Relaxed structures: Fm-3m HfO2(111) on Pnma CaSc2O4(100)

6 cells of HfO2(111) on 2 of CaSc2O4(100), with [1-21] along [010]; the film is strained by +3.9% and +1.8% in the plane and −3.0% along its normal. The learned potential PET-MAD placed the film on the substrate, for up to three pairs of terminations. DFT then relaxed up to 6 Å on each side of the interface, with the rest of the substrate held and the rest of the film rigid, and the same atoms of each slab alone.

The interface (16 Ca, 42 Hf, 148 O and 32 Sc atoms), relaxed in r2SCAN+rVV10:
238
Lattice="6.2789 0 0 0 11.1033 0 0 0 51.2" pbc="T T F"
Ca 2.359 9.276 6.585
Ca 5.499 9.276 6.585
O 0.787 7.644 6.723
O 3.926 7.644 6.723
O 0.787 10.876 7.287
O 3.926 10.876 7.287
O 2.355 4.758 7.893
O 5.495 4.758 7.893
Sc 2.355 6.735 7.882
Sc 5.494 6.735 7.882
Sc 2.354 1.167 7.99
Sc 5.494 1.167 7.99
O 0.785 2.292 8.457
O 3.924 2.292 8.457
O 2.356 8.765 8.847
O 5.496 8.765 8.847
Sc 0.786 4.314 9.087
Sc 3.926 4.314 9.087
O 0.788 6.429 9.341
O 3.927 6.429 9.341
Sc 0.787 9.883 9.435
Sc 3.926 9.883 9.435
O 2.355 0.263 9.763
O 5.495 0.263 9.763
O 2.354 3.622 10.561
O 5.494 3.622 10.561
Ca 0.784 1.822 10.928
Ca 3.923 1.822 10.928
Ca 2.356 7.175 10.964
Ca 5.496 7.175 10.964
O 0.785 9.201 11.351
O 3.924 9.201 11.351
O 0.785 5.813 12.125
O 3.924 5.813 12.125
O 2.355 0.845 12.542
O 5.494 0.845 12.542
Sc 2.355 4.363 12.543
Sc 5.494 4.363 12.543
Sc 2.355 9.858 12.629
Sc 5.494 9.858 12.629
O 0.785 3.153 13.101
O 3.924 3.153 13.101
O 2.355 7.95 13.493
O 5.494 7.95 13.493
Sc 0.785 1.245 13.964
Sc 3.924 1.245 13.964
Sc 0.785 6.74 14.051
Sc 3.924 6.74 14.051
O 0.785 10.259 14.051
O 3.924 10.259 14.051
O 2.355 5.29 14.469
O 5.494 5.29 14.469
O 2.355 1.916 15.259
O 5.494 1.916 15.259
Ca 0.785 3.852 15.599
Ca 3.924 3.852 15.599
Ca 2.355 9.404 15.705
Ca 5.494 9.404 15.705
O 0.785 7.467 16.046
O 3.924 7.467 16.046
O 0.785 10.842 16.836
O 3.924 10.842 16.836
Sc 2.355 1.189 17.253
Sc 5.494 1.189 17.253
O 2.355 4.707 17.253
O 5.494 4.707 17.253
Sc 2.355 6.797 17.34
Sc 5.494 6.797 17.34
O 0.785 2.398 17.812
O 3.924 2.398 17.812
O 2.355 8.705 18.203
O 5.494 8.705 18.203
Sc 0.785 4.306 18.675
Sc 3.924 4.306 18.675
O 0.785 6.396 18.762
O 3.924 6.396 18.762
Sc 0.785 9.915 18.762
Sc 3.924 9.915 18.762
O 2.355 0.261 19.179
O 5.494 0.261 19.179
O 2.363 3.623 19.941
O 5.487 3.627 19.942
Ca 0.782 1.663 20.316
Ca 3.921 1.654 20.283
Ca 2.354 7.317 20.399
Ca 5.498 7.313 20.4
O 0.788 9.175 20.757
O 3.915 9.178 20.758
O 0.792 5.794 21.547
O 3.926 5.788 21.548
Sc 2.363 4.395 21.844
Sc 5.502 4.396 21.839
O 2.333 0.83 21.984
O 5.474 0.841 21.981
Sc 2.354 9.788 22.207
Sc 5.475 9.794 22.177
O 0.786 3.112 22.386
O 3.918 3.161 22.5
O 5.484 7.83 22.816
O 2.368 7.831 22.854
Sc 3.886 1.154 23.315
Sc 0.754 1.072 23.36
O 0.762 10.238 23.427
O 3.934 10.294 23.425
Sc 0.778 6.823 23.517
Sc 3.929 6.771 23.492
O 2.353 5.216 23.899
O 5.543 5.282 23.878
Ca 0.816 3.77 24.468
Ca 4.004 3.88 24.649
O 2.293 1.601 24.749
O 5.49 2.079 24.789
O 3.885 6.874 25.625
O 0.72 7.372 25.614
O 3.253 9.939 26.392
O 0.405 0.398 26.511
O 0.157 4.322 26.545
O 3.537 2.809 26.637
Hf 2.458 0.826 26.686
Hf 5.556 6.35 26.818
Hf 2.407 8.024 26.799
Hf 5.635 2.216 26.883
Hf 5.342 9.986 27.085
Hf 2.218 4.285 27.372
O 4.452 0.687 27.599
O 4.085 5.06 27.642
O 0.891 9.2 27.614
O 1.314 2.419 27.723
O 1.566 6.235 27.688
O 4.622 8.059 27.652
O 2.297 0.344 28.826
O 5.328 2.691 28.984
O 5.663 6.222 29.054
O 2.466 8.122 29.077
O 5.39 10 29.13
O 2.311 4.301 29.323
Hf 1.292 9.871 29.647
Hf 4.54 4.549 29.67
Hf 4.25 0.663 29.803
Hf 1.356 6.366 29.785
Hf 4.445 8.107 29.785
Hf 1.119 2.509 29.874
O 0.178 0.737 30.418
O 3.45 6.273 30.436
O 0.268 8.077 30.447
O 3.175 2.274 30.45
O 0.195 4.34 30.495
O 3.355 9.934 30.508
O 4.372 0.669 31.927
O 1.233 2.519 31.927
O 4.372 4.37 31.927
O 1.233 6.22 31.927
O 4.372 8.071 31.927
O 1.233 9.922 31.927
Hf 0.191 0.67 32.607
Hf 3.331 2.521 32.607
Hf 0.191 4.371 32.607
Hf 3.331 6.222 32.607
Hf 0.191 8.072 32.607
Hf 3.331 9.923 32.607
O 2.287 0.669 33.286
O 5.427 2.519 33.286
O 2.287 4.37 33.286
O 5.427 6.22 33.286
O 2.287 8.071 33.286
O 5.427 9.921 33.286
O 0.186 0.669 34.749
O 3.326 2.519 34.749
O 0.186 4.37 34.749
O 3.326 6.22 34.749
O 0.186 8.071 34.749
O 3.326 9.922 34.749
Hf 2.284 0.67 35.429
Hf 5.424 2.521 35.429
Hf 2.284 4.371 35.429
Hf 5.424 6.222 35.429
Hf 2.284 8.072 35.429
Hf 5.424 9.923 35.429
O 4.38 0.669 36.108
O 1.241 2.519 36.108
O 4.38 4.37 36.108
O 1.241 6.22 36.108
O 4.38 8.071 36.108
O 1.241 9.921 36.108
O 2.279 0.669 37.571
O 5.418 2.519 37.571
O 2.279 4.37 37.571
O 5.418 6.22 37.571
O 2.279 8.071 37.571
O 5.418 9.922 37.571
Hf 4.377 0.67 38.251
Hf 1.238 2.521 38.251
Hf 4.377 4.371 38.251
Hf 1.238 6.222 38.251
Hf 4.377 8.072 38.251
Hf 1.238 9.923 38.251
O 0.194 0.669 38.93
O 3.334 2.519 38.93
O 0.194 4.37 38.93
O 3.334 6.22 38.93
O 0.194 8.071 38.93
O 3.334 9.921 38.93
O 4.355 0.667 40.406
O 1.215 2.518 40.406
O 4.355 4.369 40.406
O 1.215 6.219 40.406
O 4.355 8.07 40.406
O 1.215 9.92 40.406
Hf 0.166 0.666 41.087
Hf 3.305 2.517 41.087
Hf 0.166 4.367 41.087
Hf 3.305 6.218 41.087
Hf 0.166 8.069 41.087
Hf 3.305 9.919 41.087
O 2.263 0.667 41.788
O 5.403 2.517 41.788
O 2.263 4.368 41.788
O 5.403 6.218 41.788
O 2.263 8.069 41.788
O 5.403 9.919 41.788
O 0.13 0.668 43.186
O 3.27 2.519 43.186
O 0.13 4.369 43.186
O 3.27 6.22 43.186
O 0.13 8.07 43.186
O 3.27 9.921 43.186
Hf 2.277 0.663 43.876
Hf 5.417 2.514 43.876
Hf 2.277 4.364 43.876
Hf 5.417 6.215 43.876
Hf 2.277 8.065 43.876
Hf 5.417 9.916 43.876
O 4.302 0.67 44.621
O 1.163 2.521 44.621
O 4.302 4.372 44.621
O 1.163 6.222 44.621
O 4.302 8.073 44.621
O 1.163 9.923 44.621

The strained slab of Fm-3m HfO2(111) alone (42 Hf and 84 O atoms), relaxed in r2SCAN+rVV10:
126
Lattice="6.2789 0 0 0 11.1033 0 0 0 32" pbc="T T F"
O 3.563 2.832 6.689
O 3.682 6.552 6.747
O 0.56 7.611 6.681
O 0.105 0.754 7.027
O 0.24 4.311 7.031
O 3.312 9.91 7.003
Hf 2.357 7.903 7.526
Hf 5.342 2.671 7.572
Hf 5.529 6.322 7.569
Hf 2.318 4.176 7.734
Hf 2.105 0.427 7.778
Hf 5.252 10.188 7.804
O 1.079 9.813 8.268
O 4.186 0.769 8.384
O 1.554 2.423 8.372
O 4.3 4.481 8.396
O 1.611 6.109 8.397
O 4.755 8.185 8.397
O 5.499 2.573 9.65
O 5.562 6.187 9.703
O 2.371 8.128 9.68
O 2.139 0.51 9.828
O 5.428 10.091 9.845
O 2.259 4.292 9.902
Hf 1.28 6.135 10.437
Hf 4.406 0.724 10.538
Hf 1.228 2.485 10.49
Hf 4.423 4.409 10.454
Hf 4.418 8.081 10.45
Hf 1.29 9.789 10.462
O 3.376 2.474 11.134
O 3.412 6.25 11.104
O 0.216 8.063 11.131
O 0.117 0.791 11.224
O 0.174 4.355 11.185
O 3.354 9.892 11.178
O 4.369 0.669 12.634
O 1.229 2.519 12.634
O 4.369 4.37 12.634
O 1.229 6.22 12.634
O 4.369 8.071 12.634
O 1.229 9.922 12.634
Hf 0.188 0.67 13.314
Hf 3.327 2.521 13.314
Hf 0.188 4.371 13.314
Hf 3.327 6.222 13.314
Hf 0.188 8.072 13.314
Hf 3.327 9.923 13.314
O 2.284 0.669 13.993
O 5.423 2.519 13.993
O 2.284 4.37 13.993
O 5.423 6.22 13.993
O 2.284 8.071 13.993
O 5.423 9.921 13.993
O 0.183 0.669 15.456
O 3.322 2.519 15.456
O 0.183 4.37 15.456
O 3.322 6.22 15.456
O 0.183 8.071 15.456
O 3.322 9.922 15.456
Hf 2.281 0.67 16.136
Hf 5.42 2.521 16.136
Hf 2.281 4.371 16.136
Hf 5.42 6.222 16.136
Hf 2.281 8.072 16.136
Hf 5.42 9.923 16.136
O 4.377 0.669 16.815
O 1.237 2.519 16.815
O 4.377 4.37 16.815
O 1.237 6.22 16.815
O 4.377 8.071 16.815
O 1.237 9.921 16.815
O 2.276 0.669 18.278
O 5.415 2.519 18.278
O 2.276 4.37 18.278
O 5.415 6.22 18.278
O 2.276 8.071 18.278
O 5.415 9.922 18.278
Hf 4.374 0.67 18.957
Hf 1.234 2.521 18.957
Hf 4.374 4.371 18.957
Hf 1.234 6.222 18.957
Hf 4.374 8.072 18.957
Hf 1.234 9.923 18.957
O 0.191 0.669 19.637
O 3.33 2.519 19.637
O 0.191 4.37 19.637
O 3.33 6.22 19.637
O 0.191 8.071 19.637
O 3.33 9.921 19.637
O 4.351 0.667 21.113
O 1.212 2.518 21.113
O 4.351 4.369 21.113
O 1.212 6.219 21.113
O 4.351 8.07 21.113
O 1.212 9.92 21.113
Hf 0.162 0.666 21.794
Hf 3.302 2.517 21.794
Hf 0.162 4.367 21.794
Hf 3.302 6.218 21.794
Hf 0.162 8.069 21.794
Hf 3.302 9.919 21.794
O 2.26 0.667 22.494
O 5.399 2.517 22.494
O 2.26 4.368 22.494
O 5.399 6.218 22.494
O 2.26 8.069 22.494
O 5.399 9.919 22.494
O 0.127 0.668 23.893
O 3.266 2.519 23.893
O 0.127 4.369 23.893
O 3.266 6.22 23.893
O 0.127 8.07 23.893
O 3.266 9.921 23.893
Hf 2.274 0.663 24.583
Hf 5.413 2.514 24.583
Hf 2.274 4.364 24.583
Hf 5.413 6.215 24.583
Hf 2.274 8.065 24.583
Hf 5.413 9.916 24.583
O 4.299 0.67 25.328
O 1.159 2.521 25.328
O 4.299 4.372 25.328
O 1.159 6.222 25.328
O 4.299 8.073 25.328
O 1.159 9.923 25.328
